Relaxed surfaces of CoGe (P213)

Miller indices refer to the conventional cell with roughly a = 4.6 Å. A slab's termination, or an adsorbate's site, needn't be the most stable one. Unless it was free, the lattice is the bulk crystal's, which may come from another functional.

A (100) slab (16 Co and 16 Ge atoms), relaxed in RPBE:
32
Lattice="6.6081 0 0 0 6.6081 0 0 0 22.1058" pbc="T T F"
Ge 3.942 1.485 7.087
Ge 0.638 4.789 7.087
Co 1.755 2.564 7.311
Co 5.059 5.868 7.311
Ge 0.078 0.976 7.703
Ge 3.382 4.28 7.703
Co 5.703 3.21 8.122
Co 2.399 6.514 8.122
Co 3.38 2.349 9.378
Co 0.076 5.653 9.378
Ge 4.406 0.018 9.469
Ge 1.102 3.322 9.469
Ge 1.646 0.611 10.267
Ge 4.95 3.915 10.267
Co 5.868 1.662 10.426
Co 2.564 4.966 10.426
Co 1.662 2.564 11.679
Co 4.966 5.868 11.679
Ge 3.915 1.646 11.839
Ge 0.611 4.95 11.839
Ge 0.018 1.102 12.637
Ge 3.322 4.406 12.637
Co 2.349 0.076 12.728
Co 5.653 3.38 12.728
Co 3.21 2.399 13.984
Co 6.514 5.703 13.984
Ge 4.28 0.078 14.403
Ge 0.976 3.382 14.403
Co 5.868 1.755 14.795
Co 2.564 5.059 14.795
Ge 1.485 0.638 15.019
Ge 4.789 3.942 15.019

A (100) slab with CO added as an adsorbate (1 C, 16 Co, 16 Ge and 1 O atoms), relaxed in RPBE with the first 18 atoms held:
34
Lattice="6.6081 0 0 0 6.6081 0 0 0 22.1058" pbc="T T F"
Ge 3.942 1.485 5.837
Ge 0.638 4.789 5.837
Co 1.755 2.564 6.061
Co 5.059 5.868 6.061
Ge 0.078 0.976 6.453
Ge 3.382 4.28 6.453
Co 5.703 3.21 6.872
Co 2.399 6.514 6.872
Co 3.38 2.349 8.128
Co 0.076 5.653 8.128
Ge 4.406 0.018 8.219
Ge 1.102 3.322 8.219
Ge 1.646 0.611 9.017
Ge 4.95 3.915 9.017
Co 5.868 1.662 9.176
Co 2.564 4.966 9.176
Co 1.662 2.564 10.429
Co 4.966 5.868 10.429
Ge 3.921 1.661 10.585
Ge 0.605 4.944 10.593
Co 2.365 0.084 11.441
Ge 0.015 1.134 11.426
Ge 3.313 4.408 11.379
Co 5.667 3.352 11.538
Co 3.171 2.403 12.734
Co 6.559 5.752 12.721
Ge 4.315 0.098 13.108
Ge 0.96 3.417 13.22
Co 2.58 5.073 13.537
Ge 1.569 0.658 13.736
Co 5.809 1.841 13.779
Ge 4.751 3.992 13.773
C 5.793 1.677 15.531
O 5.772 1.564 16.688
